Relaxed structures from a DFT study of SiC adsorbed on Si-terminated CoSi2(111)

They can include metastable forms and reference structures, such as a clean host or a free molecule. Learned potentials proposed many of the starting structures, and made any amorphous part.

A slab (CCo36Si73), relaxed in rev-vdW-DF2 with the first 54 atoms held:
110
Lattice="11.3475 0 0 -5.6737 9.8272 0 0 0 25" pbc="T T F"
Si 0 2.184 6
Si 3.783 2.184 6
Si 7.565 2.184 6
Si -1.891 5.46 6
Si 1.891 5.46 6
Si 5.674 5.46 6
Si -3.782 8.735 6
Si 0 8.735 6
Si 3.783 8.735 6
Co 1.891 1.092 6.772
Co 5.674 1.092 6.772
Co 9.456 1.092 6.772
Co 0 4.368 6.772
Co 3.783 4.368 6.772
Co 7.565 4.368 6.772
Co -1.891 7.643 6.772
Co 1.891 7.643 6.772
Co 5.674 7.643 6.772
Si 0 0 7.544
Si 3.783 0 7.544
Si 7.565 0 7.544
Si -1.891 3.276 7.544
Si 1.891 3.276 7.544
Si 5.674 3.276 7.544
Si -3.783 6.552 7.544
Si 0 6.552 7.544
Si 3.783 6.552 7.544
Si 1.891 1.092 9.088
Si 5.674 1.092 9.088
Si 9.456 1.092 9.088
Si 0 4.368 9.088
Si 3.783 4.368 9.088
Si 7.565 4.368 9.088
Si -1.891 7.643 9.088
Si 1.891 7.643 9.088
Si 5.674 7.643 9.088
Co 0 0 9.861
Co 3.783 0 9.861
Co 7.565 0 9.861
Co -1.891 3.276 9.861
Co 1.891 3.276 9.861
Co 5.674 3.276 9.861
Co -3.783 6.552 9.861
Co 0 6.552 9.861
Co 3.783 6.552 9.861
Si 0 2.184 10.633
Si 3.783 2.184 10.633
Si 7.565 2.184 10.633
Si -1.891 5.46 10.633
Si 1.891 5.46 10.633
Si 5.674 5.46 10.633
Si -3.782 8.735 10.633
Si 0 8.735 10.633
Si 3.783 8.735 10.633
Si -1.871 3.264 12.177
Si 1.905 3.262 12.182
Si 5.702 3.264 12.188
Si -3.758 6.533 12.188
Si 0.012 6.533 12.19
Si 3.78 6.553 12.192
Si -5.655 9.822 12.182
Si -1.868 9.814 12.181
Si 1.913 9.825 12.19
Co 3.807 2.177 12.933
Co 5.678 5.457 12.909
Co -3.765 8.717 12.933
Co 0.02 8.724 12.935
Co 0.012 2.177 12.962
Co 7.594 2.179 12.957
Co -1.873 5.436 12.957
Co 1.89 5.439 12.96
Co 3.799 8.746 12.96
Si 1.939 1.064 13.678
Si 5.696 1.081 13.701
Si 3.788 4.36 13.696
Si 7.561 4.37 13.706
Si -1.871 7.629 13.7
Si 1.905 7.635 13.71
Si 5.683 7.642 13.696
Si 9.468 1.098 13.752
Si 0 4.354 13.752
Si 0.118 2.115 15.207
Si 3.806 2.164 15.238
Si 5.646 5.476 15.198
Si -3.754 8.724 15.238
Si 0.018 8.725 15.246
Si 7.581 2.199 15.258
Si -1.896 5.438 15.258
Si 1.847 5.437 15.272
Si 3.78 8.785 15.272
Co 1.941 1.063 16.016
Co 5.71 1.093 16.008
Co 3.794 4.385 15.997
Co 7.474 4.42 16.018
Co -1.874 7.611 16.008
Co 1.909 7.633 16.014
Co 5.664 7.625 15.997
Co 9.514 1.159 16.103
Co -0.029 4.283 16.103
Si 5.626 3.265 16.649
Si -3.797 6.598 16.649
Si 2.041 3.288 16.721
Si 0.018 6.544 16.665
Si 3.788 6.548 16.667
Si 5.738 9.691 16.721
Si -1.836 9.795 16.661
Si 1.906 9.815 16.665
C -0.696 2.585 16.968
Si 9.104 3.48 16.962
Si 0.646 1.811 18.086

A slab (CCo36Si73), relaxed in rev-vdW-DF2 with the first 54 atoms held:
110
Lattice="11.3475 0 0 -5.6737 9.8272 0 0 0 25" pbc="T T F"
Si 0 2.184 6
Si 3.783 2.184 6
Si 7.565 2.184 6
Si -1.891 5.46 6
Si 1.891 5.46 6
Si 5.674 5.46 6
Si -3.782 8.735 6
Si 0 8.735 6
Si 3.783 8.735 6
Co 1.891 1.092 6.772
Co 5.674 1.092 6.772
Co 9.456 1.092 6.772
Co 0 4.368 6.772
Co 3.783 4.368 6.772
Co 7.565 4.368 6.772
Co -1.891 7.643 6.772
Co 1.891 7.643 6.772
Co 5.674 7.643 6.772
Si 0 0 7.544
Si 3.783 0 7.544
Si 7.565 0 7.544
Si -1.891 3.276 7.544
Si 1.891 3.276 7.544
Si 5.674 3.276 7.544
Si -3.783 6.552 7.544
Si 0 6.552 7.544
Si 3.783 6.552 7.544
Si 1.891 1.092 9.088
Si 5.674 1.092 9.088
Si 9.456 1.092 9.088
Si 0 4.368 9.088
Si 3.783 4.368 9.088
Si 7.565 4.368 9.088
Si -1.891 7.643 9.088
Si 1.891 7.643 9.088
Si 5.674 7.643 9.088
Co 0 0 9.861
Co 3.783 0 9.861
Co 7.565 0 9.861
Co -1.891 3.276 9.861
Co 1.891 3.276 9.861
Co 5.674 3.276 9.861
Co -3.783 6.552 9.861
Co 0 6.552 9.861
Co 3.783 6.552 9.861
Si 0 2.184 10.633
Si 3.783 2.184 10.633
Si 7.565 2.184 10.633
Si -1.891 5.46 10.633
Si 1.891 5.46 10.633
Si 5.674 5.46 10.633
Si -3.782 8.735 10.633
Si 0 8.735 10.633
Si 3.783 8.735 10.633
Si -1.873 3.259 12.188
Si 1.914 3.264 12.189
Si 5.703 3.263 12.183
Si -3.76 6.529 12.19
Si 0.019 6.53 12.192
Si 3.814 6.543 12.196
Si -5.647 9.809 12.192
Si -1.86 9.805 12.187
Si 1.927 9.813 12.195
Co 0.018 2.169 12.934
Co 3.805 2.167 12.932
Co 7.587 2.169 12.947
Co -1.874 5.441 12.946
Co 1.914 5.453 12.933
Co -3.759 8.716 12.939
Co 0.032 8.714 12.931
Co 5.696 5.446 12.95
Co 3.817 8.727 12.952
Si 1.9 1.076 13.696
Si 5.691 1.078 13.701
Si 9.472 1.089 13.732
Si 0.017 4.358 13.701
Si 3.8 4.354 13.699
Si 7.578 4.352 13.743
Si -1.868 7.628 13.703
Si 1.92 7.637 13.719
Si 5.698 7.626 13.734
Si 0.022 2.176 15.242
Si 3.764 2.15 15.226
Si 1.915 5.46 15.242
Si -3.759 8.725 15.247
Si 0.033 8.72 15.241
Si 7.564 2.182 15.257
Si -1.912 5.428 15.268
Si 5.69 5.423 15.261
Si 3.829 8.738 15.274
Co 1.891 1.072 16.006
Co 5.674 1.072 15.999
Co 9.463 1.123 16.044
Co 3.783 4.344 15.996
Co 0.021 4.375 15.995
Co -1.855 7.63 15.998
Co 1.933 7.645 16.031
Co 5.723 7.6 16.048
Co 7.545 4.332 16.103
Si 7.573 0.003 16.689
Si 1.889 3.266 16.655
Si 3.803 6.531 16.697
Si 0.034 6.553 16.661
Si -1.887 9.808 16.655
Si 5.67 9.808 16.695
Si 5.522 3.17 16.828
Si -1.788 3.277 16.804
Si -3.713 6.617 16.817
C 6.789 3.915 17.835
Si 8.242 4.745 18.45
